Relaxed structures from a DFT study of these cases:
- the reaction O-H* + Ru(EtCp)2 → O-Ru(EtCp)* + EtCpH (Ru(EtCp)2 = bis(ethylcyclopentadienyl)ruthenium) at a full inhibitor layer of acetylacetone (enol) (bound by Hacac + OH* → C5H7O2* + H2O; 3.1 per nm²), less one molecule per cell, on amorphous Ta2O5 with 4.7 OH per nm²
- bis(ethylcyclopentadienyl)ruthenium adsorbed on a full inhibitor layer of acetylacetone (enol) (bound by Hacac + OH* → C5H7O2* + H2O; 3.1 per nm²), less one molecule per cell, on amorphous Ta2O5 with 4.7 OH per nm²
- the reaction [C5H7O2]* + Ru(EtCp)2 → EtCp* + [C5H7O2]Ru(EtCp)* (Ru(EtCp)2 = bis(ethylcyclopentadienyl)ruthenium) at a full inhibitor layer of acetylacetone (enol) (bound by Hacac + OH* → C5H7O2* + H2O; 3.1 per nm²), less one molecule per cell, on amorphous Ta2O5 with 4.7 OH per nm²
- the reaction O-H* + Ru(EtCp)2 → O-Ru(EtCp)* + EtCpH (Ru(EtCp)2 = bis(ethylcyclopentadienyl)ruthenium) at a full inhibitor layer of acetylacetone (enol) (bound by Hacac + OH* → C5H7O2* + H2O; 3.1 per nm²) on amorphous Ta2O5 with 4.7 OH per nm²
- the reaction [C5H7O2]* + Ru(EtCp)2 → EtCp* + [C5H7O2]Ru(EtCp)* (Ru(EtCp)2 = bis(ethylcyclopentadienyl)ruthenium) at a full inhibitor layer of acetylacetone (enol) (bound by Hacac + OH* → C5H7O2* + H2O; 3.1 per nm²) on amorphous Ta2O5 with 4.7 OH per nm²
- bis(ethylcyclopentadienyl)ruthenium adsorbed on a full inhibitor layer of acetylacetone (enol) (bound by Hacac + OH* → C5H7O2* + H2O; 3.1 per nm²) on amorphous Ta2O5 with 4.7 OH per nm²

They can include metastable forms and reference structures, such as a clean host or a free molecule. Learned potentials proposed many of the starting structures, and made any amorphous part.

A slab (C29H48O69RuTa24), relaxed in r2SCAN+rVV10 with the first 49 atoms held:
171
Lattice="11.1278 0 0 -0.443 11.4116 0 0 0 32.5" pbc="T T F"
H 3.724 9.519 6
H 2.882 7.387 6.176
O 2.842 9.295 6.318
O 2.924 6.495 6.567
H 0.595 9.244 6.573
H 1.854 0.684 7.546
O 0.745 9.534 7.479
H 6.773 5.905 7.679
O 9.882 7.999 7.74
O 7.698 6.181 7.752
O 4.599 10.291 7.785
O 2.536 0.328 8.125
O 4.84 5.154 8.054
Ta 2.679 9.712 8.248
Ta 3.183 6.081 8.387
O 7.596 0.341 8.471
O 9.711 10.951 8.577
H 5.228 4.593 8.747
O 1.61 5.16 8.701
O 10.525 2.332 8.774
O 10.202 5.142 8.752
Ta 9.133 6.652 8.841
O 3.209 7.957 8.753
Ta 5.841 0.005 9.033
O 1.934 2.64 8.963
Ta 10.502 9.309 9.037
O 4.866 1.625 9.154
Ta 9.224 1.087 9.33
Ta 0.371 3.85 9.551
O 7.918 2.576 9.663
O 1.227 9.525 9.707
Ta 3.028 1.444 9.814
O 8.508 8.423 9.819
O 3.427 10.754 9.916
O -0.254 7.551 10.129
O 3.652 5.793 10.381
O 8.093 5.995 10.474
O 5.946 4.169 10.618
O 5.814 10.594 10.649
Ta 7.89 4.029 10.814
O 9.86 3.814 10.904
O 9.649 0.663 11.041
O 5.704 8.032 10.97
O 10.435 9.963 11.014
O 1.763 1.004 11.234
O 3.557 2.826 11.165
O 1.224 3.877 11.188
Ta 7.494 7.897 11.373
O 2.809 8.551 11.393
Ta 4.339 4.612 11.549
Ta 0.815 8.449 11.563
Ta 4.32 9.604 11.618
Ta 0.232 0.007 12.217
O -0.066 2.026 12.54
O 7.712 9.382 12.506
O 7.984 3.528 12.573
O 1.389 6.792 12.574
Ta 1.955 2.691 12.702
O 1.015 9.985 12.693
O 3.726 11.074 12.684
O 10.338 8.044 12.795
O 5.39 5.527 12.873
Ta 10.015 3.575 12.986
O 2.948 4.583 12.981
O 9.957 5.422 13.008
O 7.743 6.829 13.033
O 4.802 8.802 13.315
O 3.618 2.239 13.597
O 1.609 0.867 13.693
O 9.766 11.018 13.693
O 0.768 3.922 13.788
Ta 1.767 5.773 14.066
Ta 9.686 6.978 14.148
O 7.392 0.119 14.206
Ta 8.227 10.148 14.199
Ta 3.423 0.46 14.313
Ta 6.56 5.858 14.31
O 9.309 3.122 14.709
O 2.993 7.047 14.807
O 0.181 6.483 15.024
O 8.768 8.472 15.017
O 3.061 9.988 15.03
O 6.438 4.124 15.094
Ta 4.208 8.512 15.074
O 8.375 5.695 15.229
O 5.049 0.787 15.389
O 5.655 7.012 15.371
O 5.958 9.592 15.612
O 2.426 4.395 15.686
Ta 6.733 0.366 16.047
O 2.541 1.259 16.033
Ta 8.092 3.769 15.999
O 8.21 10.859 16.151
H 6.317 9.111 16.369
O 7.483 2.063 16.532
C 3.037 4.242 16.784
H 1.459 7.828 16.845
H 1.568 9.562 16.884
H 8.614 10.46 16.934
C 3.03 1.688 17.139
H 4.597 5.63 17.136
O 4.029 8.529 17.15
O 9.708 4.148 17.198
H 2.991 6.329 17.185
C 3.261 3.023 17.463
C 3.569 5.46 17.472
H 0.729 5.687 17.459
C 1.674 8.669 17.508
H 0.138 11.15 17.474
O 7.193 4.703 17.659
H 3.396 11.219 17.686
O 5.91 11.194 17.784
C 3.079 8.637 18.021
C 9.974 5.047 18.082
C 10.423 11.227 18.143
C 3.338 0.646 18.165
H 10.485 2.013 18.157
H 0.952 8.709 18.321
H 5.77 10.384 18.338
H 3.735 3.155 18.428
C 0.291 5.25 18.36
C 10.203 1.027 18.498
H 0.783 4.286 18.51
C 7.626 5.535 18.525
H 2.393 0.284 18.585
H 3.58 5.352 18.556
C 8.989 5.78 18.729
H 6.034 6.912 18.661
H 9.933 9.092 18.662
C 9.708 10.144 18.754
H 3.962 1.019 18.975
H 7.417 1.974 19.011
H 0.468 5.905 19.211
C 9.078 0.713 19.326
C 6.594 6.247 19.326
C 3.311 8.724 19.383
H 9.282 6.504 19.475
O 5.636 9.214 19.466
C 8.612 10.703 19.486
H 5.881 5.526 19.73
C 8.061 1.68 19.847
H 2.434 8.671 20.016
C 4.562 8.926 20.034
H 7.864 10.141 20.026
H 7.026 6.85 20.121
H 8.566 2.593 20.183
Ru 10.928 0.049 20.31
H 10.66 3.421 20.511
H 6.604 0.268 20.591
H 2.187 10.799 20.698
H 1.925 1.974 20.828
C 7.197 1.106 20.963
C 1.328 11.192 21.219
C 1.397 1.155 21.294
H 6.508 1.859 21.352
C 10.897 3.692 21.541
C 4.584 8.782 21.539
H 0.82 3.989 21.574
H 7.811 0.744 21.791
H 10.297 4.561 21.816
H 4.87 7.754 21.786
H 3.612 8.974 21.994
H 5.336 9.447 21.962
C 0.367 10.434 21.955
C 0.202 1.261 22.079
H 0.369 9.363 22.092
H 9.548 2.323 22.519
C 10.623 2.52 22.474
C 10.531 11.345 22.483
H 9.674 11.083 23.086
H 10.925 2.789 23.494

A slab (C29H48O69RuTa24), relaxed in r2SCAN+rVV10 with the first 49 atoms held:
171
Lattice="11.1278 0 0 -0.443 11.4116 0 0 0 32.5" pbc="T T F"
H 3.724 9.519 6
H 2.882 7.387 6.176
O 2.842 9.295 6.318
O 2.924 6.495 6.567
H 0.595 9.244 6.573
H 1.854 0.684 7.546
O 0.745 9.534 7.479
H 6.773 5.905 7.679
O 9.882 7.999 7.74
O 7.698 6.181 7.752
O 4.599 10.291 7.785
O 2.536 0.328 8.125
O 4.84 5.154 8.054
Ta 2.679 9.712 8.248
Ta 3.183 6.081 8.387
O 7.596 0.341 8.471
O 9.711 10.951 8.577
H 5.228 4.593 8.747
O 1.61 5.16 8.701
O 10.525 2.332 8.774
O 10.202 5.142 8.752
Ta 9.133 6.652 8.841
O 3.209 7.957 8.753
Ta 5.841 0.005 9.033
O 1.934 2.64 8.963
Ta 10.502 9.309 9.037
O 4.866 1.625 9.154
Ta 9.224 1.087 9.33
Ta 0.371 3.85 9.551
O 7.918 2.576 9.663
O 1.227 9.525 9.707
Ta 3.028 1.444 9.814
O 8.508 8.423 9.819
O 3.427 10.754 9.916
O -0.254 7.551 10.129
O 3.652 5.793 10.381
O 8.093 5.995 10.474
O 5.946 4.169 10.618
O 5.814 10.594 10.649
Ta 7.89 4.029 10.814
O 9.86 3.814 10.904
O 9.649 0.663 11.041
O 5.704 8.032 10.97
O 10.435 9.963 11.014
O 1.763 1.004 11.234
O 3.557 2.826 11.165
O 1.224 3.877 11.188
Ta 7.494 7.897 11.373
O 2.809 8.551 11.393
Ta 4.338 4.613 11.549
Ta 0.816 8.448 11.563
Ta 4.322 9.601 11.619
Ta 0.232 0.007 12.216
O -0.066 2.026 12.539
O 7.714 9.381 12.508
O 7.985 3.527 12.573
O 1.39 6.793 12.578
Ta 1.956 2.689 12.701
O 1.016 9.985 12.691
O 3.728 11.074 12.682
O 10.339 8.047 12.797
O 5.388 5.533 12.871
Ta 10.017 3.576 12.984
O 2.948 4.582 12.981
O 9.957 5.423 13.005
O 7.744 6.829 13.031
O 4.798 8.802 13.319
O 3.619 2.237 13.595
O 1.608 0.865 13.691
O 9.769 11.018 13.695
O 0.767 3.92 13.787
Ta 1.768 5.771 14.069
Ta 9.689 6.976 14.147
O 7.393 0.108 14.212
Ta 8.233 10.143 14.2
Ta 3.423 0.457 14.31
Ta 6.556 5.863 14.308
O 9.31 3.126 14.709
O 2.994 7.039 14.81
O 0.18 6.479 15.025
O 8.769 8.467 15.019
O 3.05 9.986 15.025
O 6.431 4.129 15.092
Ta 4.201 8.512 15.079
O 8.372 5.694 15.229
O 5.047 0.776 15.392
O 5.652 7.015 15.372
O 5.943 9.59 15.629
O 2.418 4.392 15.693
O 2.537 1.267 16.023
Ta 8.087 3.774 15.991
Ta 6.732 0.359 16.051
O 8.209 10.844 16.158
H 6.301 9.109 16.388
O 7.478 2.063 16.511
C 3.036 4.24 16.788
H 1.429 7.805 16.885
H 1.545 9.539 16.859
H 8.607 10.438 16.94
H 4.533 5.716 17.031
C 3.034 1.686 17.129
O 4.003 8.523 17.147
O 9.701 4.14 17.199
H 2.909 6.302 17.291
C 3.266 3.019 17.462
C 3.566 5.46 17.472
C 1.651 8.671 17.515
H 0.111 11.079 17.483
H 0.75 5.561 17.559
H 3.417 11.218 17.643
O 7.183 4.682 17.665
O 5.924 11.199 17.798
H 10.466 1.995 17.965
C 3.058 8.645 18.024
C 3.351 0.632 18.137
C 9.962 4.975 18.145
C 10.406 11.218 18.153
H 0.932 8.74 18.327
H 5.784 10.387 18.348
C 10.191 1.048 18.403
H 3.747 3.144 18.424
H 2.409 0.252 18.547
C 0.278 5.144 18.453
H 3.704 5.313 18.541
H 0.741 4.167 18.62
C 7.613 5.443 18.596
C 8.974 5.665 18.832
H 5.963 6.741 18.819
H 7.412 2.046 18.92
H 9.932 9.144 18.891
C 9.704 10.2 18.881
H 3.971 0.996 18.955
C 9.087 0.817 19.285
H 0.454 5.8 19.303
C 6.575 6.088 19.446
C 3.302 8.739 19.381
O 5.64 9.177 19.451
H 9.263 6.33 19.633
C 8.625 10.827 19.58
C 8.098 1.84 19.747
H 5.916 5.317 19.853
H 8.627 2.777 19.952
H 2.433 8.694 20.026
C 4.57 8.885 20.02
H 7.892 10.319 20.188
Ru 10.959 0.263 20.278
H 7.005 6.681 20.25
H 2.022 2.174 20.443
H 6.679 0.534 20.726
H 2.204 10.978 20.736
C 7.291 1.407 20.964
C 1.48 1.454 21.041
H 10.826 3.613 21.043
C 1.811 0.073 21.194
H 6.62 2.205 21.288
C 4.59 8.669 21.518
H 4.408 7.614 21.743
H 7.943 1.146 21.8
C 0.302 1.728 21.81
H 5.556 8.962 21.923
C 10.788 3.065 21.99
H 3.796 9.237 22.009
C 0.398 10.894 22.059
H 9.729 2.929 22.226
C 11.044 0.501 22.442
H 0.373 9.863 22.374
H 1.382 4.084 22.842
H 10.193 0.374 23.095
C 0.336 3.889 23.088
H -0.167 4.849 23.222
H 0.311 3.359 24.042

A slab (C29H48O69RuTa24), relaxed in r2SCAN+rVV10 with the first 49 atoms held:
171
Lattice="11.1278 0 0 -0.443 11.4116 0 0 0 32.5" pbc="T T F"
H 3.724 9.519 6
H 2.882 7.387 6.176
O 2.842 9.295 6.318
O 2.924 6.495 6.567
H 0.595 9.244 6.573
H 1.854 0.684 7.546
O 0.745 9.534 7.479
H 6.773 5.905 7.679
O 9.882 7.999 7.74
O 7.698 6.181 7.752
O 4.599 10.291 7.785
O 2.536 0.328 8.125
O 4.84 5.154 8.054
Ta 2.679 9.712 8.248
Ta 3.183 6.081 8.387
O 7.596 0.341 8.471
O 9.711 10.951 8.577
H 5.228 4.593 8.747
O 1.61 5.16 8.701
O 10.525 2.332 8.774
O 10.202 5.142 8.752
Ta 9.133 6.652 8.841
O 3.209 7.957 8.753
Ta 5.841 0.005 9.033
O 1.934 2.64 8.963
Ta 10.502 9.309 9.037
O 4.866 1.625 9.154
Ta 9.224 1.087 9.33
Ta 0.371 3.85 9.551
O 7.918 2.576 9.663
O 1.227 9.525 9.707
Ta 3.028 1.444 9.814
O 8.508 8.423 9.819
O 3.427 10.754 9.916
O -0.254 7.551 10.129
O 3.652 5.793 10.381
O 8.093 5.995 10.474
O 5.946 4.169 10.618
O 5.814 10.594 10.649
Ta 7.89 4.029 10.814
O 9.86 3.814 10.904
O 9.649 0.663 11.041
O 5.704 8.032 10.97
O 10.435 9.963 11.014
O 1.763 1.004 11.234
O 3.557 2.826 11.165
O 1.224 3.877 11.188
Ta 7.494 7.897 11.373
O 2.809 8.551 11.393
Ta 4.338 4.612 11.549
Ta 0.815 8.448 11.563
Ta 4.321 9.602 11.616
Ta 0.232 0.005 12.217
O -0.065 2.025 12.542
O 7.708 9.383 12.507
O 7.984 3.527 12.573
O 1.388 6.793 12.575
Ta 1.956 2.69 12.701
O 1.016 9.983 12.693
O 3.729 11.076 12.683
O 10.334 8.044 12.794
O 5.39 5.527 12.873
Ta 10.014 3.574 12.987
O 2.947 4.584 12.98
O 9.955 5.421 13.012
O 7.743 6.829 13.034
O 4.802 8.801 13.312
O 3.621 2.241 13.595
O 1.612 0.865 13.694
O 9.765 11.012 13.692
O 0.767 3.921 13.787
Ta 1.767 5.773 14.068
Ta 9.684 6.979 14.147
O 7.402 0.132 14.209
Ta 8.223 10.147 14.2
Ta 3.428 0.462 14.31
Ta 6.559 5.856 14.31
O 9.308 3.119 14.711
O 2.994 7.048 14.805
O 0.18 6.485 15.023
O 8.763 8.469 15.017
O 3.063 9.989 15.028
O 6.436 4.12 15.093
Ta 4.21 8.512 15.072
O 8.373 5.692 15.232
O 5.053 0.783 15.392
O 5.653 7.009 15.372
O 5.976 9.588 15.591
O 2.419 4.408 15.687
Ta 6.738 0.364 16.05
O 2.547 1.272 16.031
Ta 8.09 3.767 15.998
O 8.217 10.858 16.155
H 6.34 9.101 16.343
O 7.484 2.061 16.537
C 3.026 4.257 16.789
H 1.481 7.842 16.835
H 1.571 9.577 16.89
H 8.61 10.447 16.936
C 3.033 1.702 17.136
H 4.541 5.707 17.089
O 4.043 8.541 17.144
O 9.701 4.16 17.199
H 2.913 6.328 17.247
H 0.693 5.73 17.442
C 3.256 3.038 17.465
C 3.544 5.48 17.479
C 1.688 8.68 17.506
H 0.144 11.171 17.49
O 7.178 4.678 17.668
H 3.409 11.236 17.678
O 5.914 11.175 17.782
C 3.093 8.651 18.017
C 9.956 5.061 18.084
C 3.348 0.66 18.16
H 10.477 2.03 18.168
C 10.427 11.245 18.157
C 0.271 5.29 18.35
H 0.967 8.703 18.319
H 5.787 10.359 18.329
H 3.729 3.17 18.43
C 10.199 1.043 18.509
H 0.781 4.335 18.499
H 2.406 0.293 18.582
H 3.619 5.349 18.557
C 7.603 5.488 18.558
C 8.962 5.767 18.747
H 9.956 9.109 18.693
H 5.958 6.789 18.784
C 9.719 10.16 18.775
H 3.974 1.035 18.969
H 7.396 1.956 19.014
H 0.444 5.952 19.196
C 9.075 0.726 19.339
C 6.565 6.128 19.41
C 3.328 8.737 19.377
H 9.246 6.482 19.505
O 5.664 9.177 19.459
C 8.62 10.715 19.508
H 5.902 5.357 19.808
C 8.049 1.689 19.851
H 2.454 8.684 20.014
C 4.587 8.903 20.025
H 7.88 10.151 20.056
H 8.545 2.615 20.163
H 6.993 6.719 20.216
Ru 10.93 0.077 20.317
H 10.625 3.436 20.472
H 6.611 0.277 20.638
H 2.186 10.834 20.69
H 1.918 2.012 20.793
C 7.198 1.13 20.985
C 1.332 11.232 21.215
C 1.397 1.198 21.275
H 6.504 1.885 21.359
C 10.875 3.729 21.493
H 0.796 4.035 21.504
C 4.597 8.729 21.528
H 7.822 0.794 21.817
H 10.272 4.599 21.76
H 4.566 7.661 21.768
H 5.507 9.155 21.946
H 3.722 9.186 21.993
C 0.375 10.481 21.965
C 0.206 1.311 22.067
H 0.377 9.411 22.11
H 9.552 2.368 22.515
C 10.624 2.572 22.451
C 10.539 11.398 22.488
H 9.684 11.143 23.097
H 10.939 2.862 23.462

A slab (C15H30O69Ta24), relaxed in r2SCAN+rVV10 with the first 49 atoms held:
138
Lattice="11.1278 0 0 -0.443 11.4116 0 0 0 30" pbc="T T F"
H 3.724 9.519 6
H 2.882 7.387 6.176
O 2.842 9.295 6.318
O 2.924 6.495 6.567
H 0.595 9.244 6.573
H 1.854 0.684 7.546
O 0.745 9.534 7.479
H 6.773 5.905 7.679
O 9.882 7.999 7.74
O 7.698 6.181 7.752
O 4.599 10.291 7.785
O 2.536 0.328 8.125
O 4.84 5.154 8.054
Ta 2.679 9.712 8.248
Ta 3.183 6.081 8.387
O 7.596 0.341 8.471
O 9.711 10.951 8.577
H 5.228 4.593 8.747
O 1.61 5.16 8.701
O 10.525 2.332 8.774
O 10.202 5.142 8.752
Ta 9.133 6.652 8.841
O 3.209 7.957 8.753
Ta 5.841 0.005 9.033
O 1.934 2.64 8.963
Ta 10.502 9.309 9.037
O 4.866 1.625 9.154
Ta 9.224 1.087 9.33
Ta 0.371 3.85 9.551
O 7.918 2.576 9.663
O 1.227 9.525 9.707
Ta 3.028 1.444 9.814
O 8.508 8.423 9.819
O 3.427 10.754 9.916
O -0.254 7.551 10.129
O 3.652 5.793 10.381
O 8.093 5.995 10.474
O 5.946 4.169 10.618
O 5.814 10.594 10.649
Ta 7.89 4.029 10.814
O 9.86 3.814 10.904
O 9.649 0.663 11.041
O 5.704 8.032 10.97
O 10.435 9.963 11.014
O 1.763 1.004 11.234
O 3.557 2.826 11.165
O 1.224 3.877 11.188
Ta 7.494 7.897 11.373
O 2.809 8.551 11.393
Ta 4.343 4.615 11.55
Ta 0.814 8.448 11.561
Ta 4.316 9.621 11.636
Ta 0.231 0.01 12.213
O -0.067 2.026 12.517
O 1.362 6.77 12.541
O 7.754 9.381 12.501
O 7.983 3.514 12.566
Ta 1.959 2.683 12.692
O 1.001 9.982 12.698
O 3.716 11.096 12.674
O 10.333 8.054 12.807
O 5.384 5.532 12.882
Ta 10.023 3.567 12.973
O 2.947 4.572 12.973
O 9.956 5.423 12.98
O 7.734 6.828 13.031
O 4.829 8.872 13.367
O 3.611 2.24 13.604
O 1.597 0.869 13.677
O 9.75 11.089 13.711
O 0.763 3.909 13.78
Ta 1.763 5.762 14.036
Ta 9.692 6.944 14.133
Ta 8.276 10.105 14.201
Ta 3.396 0.461 14.327
Ta 6.542 5.889 14.325
O 6.798 11.261 14.294
O 9.305 3.116 14.681
O 3.003 7.01 14.715
O 0.178 6.461 15.018
O 8.752 8.44 15.013
O 2.963 9.987 14.966
O 6.407 4.156 15.12
Ta 4.14 8.531 15.089
O 8.37 5.683 15.22
O 5.644 7.08 15.351
O 4.993 0.777 15.466
O 2.427 4.358 15.694
O 2.457 1.21 16.012
Ta 8.077 3.744 15.973
Ta 6.662 0.3 16.123
O 5.545 9.648 16.116
O 8.15 10.726 16.209
O 7.488 2.011 16.405
C 3.088 4.158 16.75
H 3.618 6.222 16.873
H 0.965 7.713 16.933
H 1.091 9.453 16.909
H 8.417 10.135 16.918
O 3.506 8.334 17.032
H 5.529 9.301 17.035
C 2.904 1.62 17.145
O 9.729 4.073 17.147
H 4.869 5.093 17.417
C 3.797 5.302 17.405
C 3.212 2.932 17.458
H 0.825 5.463 17.462
C 1.218 8.576 17.554
O 7.234 4.625 17.684
H 3.29 11.178 17.747
O 6.466 0.042 17.997
C 2.652 8.521 17.968
C 10.024 4.919 18.067
C 3.105 0.55 18.174
H 2.136 0.099 18.403
H 3.695 3.049 18.422
C 0.345 5.063 18.36
H 3.475 5.409 18.444
H 0.54 8.647 18.403
H 0.787 4.078 18.527
H 5.878 10.645 18.52
C 7.695 5.411 18.582
C 9.06 5.643 18.761
H 6.133 6.806 18.855
O 5.376 9.015 18.906
H 3.563 0.918 19.089
H 0.539 5.72 19.205
C 3.052 8.69 19.283
C 6.684 6.072 19.453
H 9.376 6.326 19.535
C 4.398 8.909 19.684
H 5.964 5.331 19.803
H 2.283 8.755 20.043
H 7.14 6.587 20.295
C 4.653 9.05 21.168
H 5.67 9.394 21.339
H 3.944 9.742 21.626
H 4.515 8.082 21.657

A slab (C15H30O69Ta24), relaxed in r2SCAN+rVV10 with the first 49 atoms held:
138
Lattice="11.1278 0 0 -0.443 11.4116 0 0 0 30" pbc="T T F"
H 3.724 9.519 6
H 2.882 7.387 6.176
O 2.842 9.295 6.318
O 2.924 6.495 6.567
H 0.595 9.244 6.573
H 1.854 0.684 7.546
O 0.745 9.534 7.479
H 6.773 5.905 7.679
O 9.882 7.999 7.74
O 7.698 6.181 7.752
O 4.599 10.291 7.785
O 2.536 0.328 8.125
O 4.84 5.154 8.054
Ta 2.679 9.712 8.248
Ta 3.183 6.081 8.387
O 7.596 0.341 8.471
O 9.711 10.951 8.577
H 5.228 4.593 8.747
O 1.61 5.16 8.701
O 10.525 2.332 8.774
O 10.202 5.142 8.752
Ta 9.133 6.652 8.841
O 3.209 7.957 8.753
Ta 5.841 0.005 9.033
O 1.934 2.64 8.963
Ta 10.502 9.309 9.037
O 4.866 1.625 9.154
Ta 9.224 1.087 9.33
Ta 0.371 3.85 9.551
O 7.918 2.576 9.663
O 1.227 9.525 9.707
Ta 3.028 1.444 9.814
O 8.508 8.423 9.819
O 3.427 10.754 9.916
O -0.254 7.551 10.129
O 3.652 5.793 10.381
O 8.093 5.995 10.474
O 5.946 4.169 10.618
O 5.814 10.594 10.649
Ta 7.89 4.029 10.814
O 9.86 3.814 10.904
O 9.649 0.663 11.041
O 5.704 8.032 10.97
O 10.435 9.963 11.014
O 1.763 1.004 11.234
O 3.557 2.826 11.165
O 1.224 3.877 11.188
Ta 7.494 7.897 11.373
O 2.809 8.551 11.393
Ta 4.343 4.615 11.55
Ta 0.814 8.447 11.561
Ta 4.316 9.621 11.636
Ta 0.231 0.01 12.213
O -0.067 2.026 12.517
O 1.362 6.77 12.541
O 7.754 9.381 12.501
O 7.984 3.514 12.566
Ta 1.959 2.683 12.692
O 1 9.982 12.698
O 3.716 11.097 12.674
O 10.332 8.054 12.806
O 5.384 5.532 12.882
Ta 10.023 3.567 12.973
O 2.947 4.572 12.973
O 9.956 5.423 12.98
O 7.734 6.827 13.03
O 4.83 8.873 13.367
O 3.611 2.24 13.604
O 1.597 0.869 13.677
O 9.749 11.089 13.711
O 0.764 3.91 13.78
Ta 1.763 5.762 14.036
Ta 9.692 6.944 14.133
Ta 8.275 10.105 14.201
Ta 3.396 0.461 14.327
Ta 6.542 5.889 14.325
O 6.797 11.26 14.294
O 9.305 3.116 14.681
O 3.004 7.01 14.713
O 0.178 6.461 15.017
O 8.752 8.44 15.013
O 2.962 9.987 14.965
O 6.407 4.156 15.121
Ta 4.14 8.531 15.089
O 8.37 5.683 15.22
O 5.645 7.08 15.351
O 4.993 0.777 15.466
O 2.427 4.359 15.694
O 2.456 1.21 16.013
Ta 8.077 3.744 15.973
Ta 6.662 0.3 16.123
O 5.545 9.648 16.117
O 8.15 10.726 16.209
O 7.488 2.011 16.404
C 3.091 4.157 16.749
H 3.636 6.218 16.863
H 0.965 7.712 16.93
H 1.091 9.452 16.908
H 8.418 10.136 16.918
O 3.505 8.333 17.032
H 5.527 9.301 17.035
C 2.905 1.619 17.145
O 9.73 4.072 17.147
H 4.872 5.083 17.43
C 3.802 5.3 17.403
C 3.215 2.931 17.457
H 0.827 5.466 17.465
C 1.217 8.574 17.552
O 7.236 4.626 17.684
H 3.288 11.176 17.747
O 6.466 0.042 17.997
C 2.651 8.518 17.967
C 10.025 4.917 18.067
C 3.105 0.55 18.174
H 2.136 0.101 18.405
H 3.699 3.049 18.42
C 0.347 5.06 18.36
H 3.467 5.418 18.438
H 0.538 8.644 18.401
H 0.79 4.074 18.52
H 5.876 10.646 18.52
C 7.697 5.412 18.582
C 9.062 5.641 18.761
H 6.139 6.81 18.853
O 5.374 9.016 18.907
H 3.565 0.917 19.089
H 0.541 5.711 19.21
C 3.049 8.688 19.283
C 6.686 6.076 19.451
H 9.379 6.324 19.536
C 4.395 8.91 19.684
H 5.964 5.337 19.801
H 2.28 8.753 20.042
H 7.143 6.59 20.294
C 4.648 9.052 21.168
H 5.663 9.402 21.34
H 3.935 9.74 21.626
H 4.517 8.083 21.657
